Relaxed crystal structures

Tl2BaTe2 (R-3m), relaxed in r2SCAN:
{"group": "R-3m", "cell": {"a": 4.885, "c": 28.776}, "sites": [["Tl", "6c", 0, 0, 0.2034], ["Ba", "3a", 0, 0, 0], ["Te", "6c", 0, 0, 0.4053]]}

Ba2AgScO4 (P4/mmm), relaxed in r2SCAN:
{"group": "P4/mmm", "cell": {"a": 4.122, "c": 8.411}, "sites": [["Ag", "1a", 0, 0, 0], ["Ba", "2h", 0.5, 0.5, 0.2794], ["Sc", "1b", 0, 0, 0.5], ["O", "2e", 0, 0.5, 0.5], ["O", "2g", 0, 0, 0.2394]]}
